Relaxed surfaces of YSi2 (Cmcm)

Miller indices refer to the conventional cell with roughly a = 3.9 Å, b = 16.2 Å, c = 3.8 Å. A slab's termination, or an adsorbate's site, needn't be the most stable one. Unless it was free, the lattice is the bulk crystal's, which may come from another functional.

A (130) slab (40 Si and 20 Y atoms), relaxed in r2SCAN:
60
Lattice="7.5328 0 0 0 10.1952 0 0 0 29.5789" pbc="T T F"
Si 4.722 9.888 7.694
Si 4.709 5.691 7.784
Si 0.937 5.757 7.785
Y 4.708 2.609 7.959
Y 0.938 2.481 8.279
Si 2.799 4.656 8.612
Si 6.612 4.652 8.627
Y 2.887 7.745 8.902
Y 6.529 7.748 8.898
Si 3.163 0.639 9.269
Si 6.252 0.639 9.283
Si 0.944 10.073 9.783
Si 4.683 1.86 10.888
Y 4.702 4.832 10.992
Y 0.944 4.872 11.001
Si 0.941 7.999 11.112
Si 4.709 8.04 11.111
Si 0.943 1.997 11.165
Si 2.831 6.888 11.895
Si 6.584 6.884 11.895
Y 2.827 10.021 12.218
Y 6.587 10.017 12.217
Si 2.837 2.878 12.464
Si 6.586 2.911 12.496
Si 0.87 4.034 13.945
Si 4.729 4.113 14.013
Y 4.708 7.106 14.149
Y 0.944 7.064 14.159
Si 0.939 0.064 14.39
Si 4.709 0.076 14.394
Si 2.826 9.096 15.16
Si 6.589 9.084 15.157
Y 2.82 2.096 15.391
Y 6.59 2.054 15.401
Si 6.568 5.047 15.537
Si 2.895 5.125 15.605
Si 4.712 6.249 17.055
Si 0.928 6.282 17.087
Y 0.938 9.334 17.332
Y 4.711 9.338 17.334
Si 0.934 2.272 17.655
Si 4.714 2.276 17.655
Si 6.588 1.12 18.44
Si 2.824 1.161 18.438
Si 2.821 7.162 18.386
Y 2.821 4.288 18.549
Y 6.596 4.328 18.558
Si 6.615 7.299 18.663
Si 2.821 9.282 19.767
Si 0.602 8.521 20.281
Si 5.045 8.52 20.267
Y 0.878 1.415 20.649
Y 4.769 1.412 20.652
Si 0.965 4.503 20.938
Si 4.685 4.508 20.923
Y 2.826 6.679 21.271
Y 6.589 6.551 21.592
Si 2.828 3.403 21.766
Si 6.589 3.469 21.767
Si 6.575 9.468 21.857

A (010) slab (32 Si and 16 Y atoms), relaxed in r2SCAN with the first 16 atoms held:
48
Lattice="3.7664 0 0 0 15.2931 0 0 0 29.8228" pbc="T T F"
Si 2.825 1.912 13.647
Si 2.825 5.735 13.647
Si 2.825 9.558 13.647
Si 2.825 13.381 13.647
Si 0.942 0 13.743
Si 0.942 3.823 13.743
Si 0.942 7.647 13.743
Si 0.942 11.47 13.743
Y 0.942 1.912 16.079
Y 0.942 5.735 16.079
Y 0.942 9.558 16.079
Y 0.942 13.381 16.079
Si 2.825 0 17.227
Si 2.825 3.823 17.227
Si 2.825 7.647 17.227
Si 2.825 11.47 17.227
Y 0.942 0.004 7.958
Y 0.942 3.819 7.958
Y 0.942 7.65 7.958
Y 0.942 11.466 7.958
Si 2.825 1.912 8.819
Si 2.825 5.735 8.806
Si 2.825 9.558 8.819
Si 2.825 13.381 8.806
Si 0.942 1.912 10.228
Si 0.942 5.735 10.215
Si 0.942 9.558 10.228
Si 0.942 13.381 10.215
Y 2.825 3.826 11.333
Y 2.825 7.644 11.333
Y 2.825 11.472 11.333
Y 2.825 15.291 11.333
Si 0.942 3.857 18.58
Si 0.942 7.613 18.58
Si 0.942 11.504 18.58
Si 0.942 15.259 18.58
Y 2.825 1.912 19.51
Y 2.825 9.558 19.51
Y 2.825 5.735 19.791
Y 2.825 13.381 19.791
Si 0.942 0.021 21.019
Si 0.942 3.802 21.019
Si 0.942 7.668 21.019
Si 0.942 11.449 21.019
Si 2.825 0.675 22.244
Si 2.825 3.148 22.244
Si 2.825 8.322 22.244
Si 2.825 10.795 22.244
